Relaxed structures: Zn0.5Cd0.5Se/Cd0.625Mg0.375S0.375Se0.625 on Zn0.75Cd0.25Se(001)

Each layer is strained to the substrate's lattice, and an alloy is one quasirandom cell.

Bulk Cd0.625Mg0.375S0.375Se0.625, strained in its (001) plane (10 Cd, 6 Mg, 6 S and 10 Se atoms), relaxed in r2SCAN+rVV10:
32
Lattice="8.1515 0 0 0 8.1515 0 0 0 12.3944" pbc="T T T"
Mg 4.006 0.109 0.731
Mg 0 4.031 0.736
Mg 4.075 3.985 0.668
Cd 0.058 0.029 0.772
Se 2.051 4.045 2.223
Se 6.1 4.043 2.222
S 2.106 0.033 2.26
Se 6.05 0.029 2.266
Cd 2.061 6.164 3.783
Cd 1.997 1.989 3.864
Cd 6.16 2.05 3.938
Cd 6.092 6.097 3.86
S 0.026 2.013 5.449
Se 4.052 2.081 5.489
Se 0.026 6.137 5.458
Se 4.048 6.08 5.507
Cd 0.063 4.01 7.008
Mg 4.008 4.071 7.049
Cd 4.074 0.013 7.094
Cd 0.001 0.068 7.076
S 2.096 4.002 8.542
Se 6.064 3.992 8.538
S 2.036 0.082 8.604
S 6.115 0.073 8.598
Mg 2.12 2.062 10.043
Cd 2.057 6.101 9.972
Cd 6.094 6.148 10.039
Mg 6.035 1.976 10.119
Se 0.021 2.076 11.51
S 4.054 2.025 11.577
Se 0.021 6.064 11.622
Se 4.052 6.14 11.692

A superlattice of the two layers (27 Cd, 9 Mg, 8 S, 40 Se and 12 Zn atoms), relaxed in r2SCAN:
96
Lattice="8.1515 0 0 0 8.1515 0 0 0 36.643" pbc="T T T"
Zn 0.03 0.074 0.787
Cd 0.041 4.025 0.79
Cd 4.047 0.007 0.906
Cd 4.031 4.064 0.909
Se 6.258 0.108 2.301
Se 1.892 0.008 2.403
Se 6.145 3.978 2.433
Se 2 4.088 2.551
Zn 1.997 2.004 3.846
Zn 6.165 2.001 3.844
Zn 1.978 6.167 3.856
Cd 6.173 6.161 3.876
Se 4.079 1.927 5.151
Se 0.007 2.036 5.291
Se 3.955 6.232 5.279
Se 0.126 6.114 5.436
Zn 0.033 0.043 6.729
Zn 4.032 0.048 6.712
Zn 0.041 4.029 6.735
Cd 4.031 4.038 6.725
Se 6.108 0.012 8.021
Se 2.034 0.122 8.152
Se 6.228 4.083 8.159
Se 1.918 3.966 8.292
Zn 1.994 1.995 9.724
Cd 6.174 1.997 9.744
Cd 1.991 6.167 9.727
Cd 6.179 6.176 9.735
Se 3.964 2.025 11.148
Se 0.13 1.91 11.316
Se 4.084 6.118 11.292
Se 0.011 6.245 11.459
Cd 4.023 4.02 12.843
Zn 0.055 0.049 12.918
Cd 4.028 0.046 12.873
Cd 0.04 4.034 12.865
Se 6.21 0.136 14.332
Se 6.096 3.958 14.432
Se 1.95 0.01 14.482
Se 2.046 4.079 14.56
Zn 2.033 2.027 15.896
Zn 6.119 2.014 15.891
Zn 2.034 6.137 15.891
Cd 6.1 6.156 15.857
Se 4.075 2 17.282
Se 8.149 2.071 17.272
Se 0.095 6.078 17.358
Se 3.964 6.15 17.39
Mg 4.057 4.046 18.815
Cd 0.05 0.022 18.921
Mg 3.991 0.032 18.913
Mg 0.01 4.053 18.863
Se 6.103 4.065 20.336
S 2.09 0.024 20.422
Se 6.046 0.012 20.414
Se 2.041 4.042 20.368
Cd 2.051 6.153 21.937
Cd 1.999 1.989 22.009
Cd 6.157 2.063 22.048
Cd 6.101 6.088 22.016
S 0.016 2.012 23.576
Se 4.061 2.086 23.617
Se 0.025 6.133 23.617
Se 4.048 6.074 23.648
Cd 4.08 0.017 25.218
Cd 0 0.075 25.216
Cd 0.06 3.997 25.15
Mg 4.003 4.065 25.178
S 2.044 0.077 26.731
S 6.111 0.076 26.732
S 2.101 3.983 26.669
Se 6.053 3.982 26.661
Cd 2.069 6.088 28.088
Mg 2.125 2.048 28.167
Mg 6.029 1.978 28.242
Cd 6.085 6.141 28.155
Se 0.021 2.088 29.603
S 4.054 2.023 29.697
Se 0.023 6.056 29.717
Se 4.054 6.116 29.817
Cd 0.056 0.032 31.236
Mg 4 0.095 31.217
Mg 4.082 3.97 31.194
Mg 8.149 4.033 31.222
S 2.095 0.028 32.726
Se 6.055 0.034 32.727
Se 2.033 4.041 32.716
Se 6.123 4.027 32.733
Cd 1.964 1.974 34.338
Cd 6.134 6.114 34.331
Cd 2.032 6.168 34.264
Cd 6.207 2.017 34.439
Se 4.05 2.04 35.907
Se 4.06 6.107 35.92
S 0.048 1.923 36.003
Se 0.028 6.232 35.987
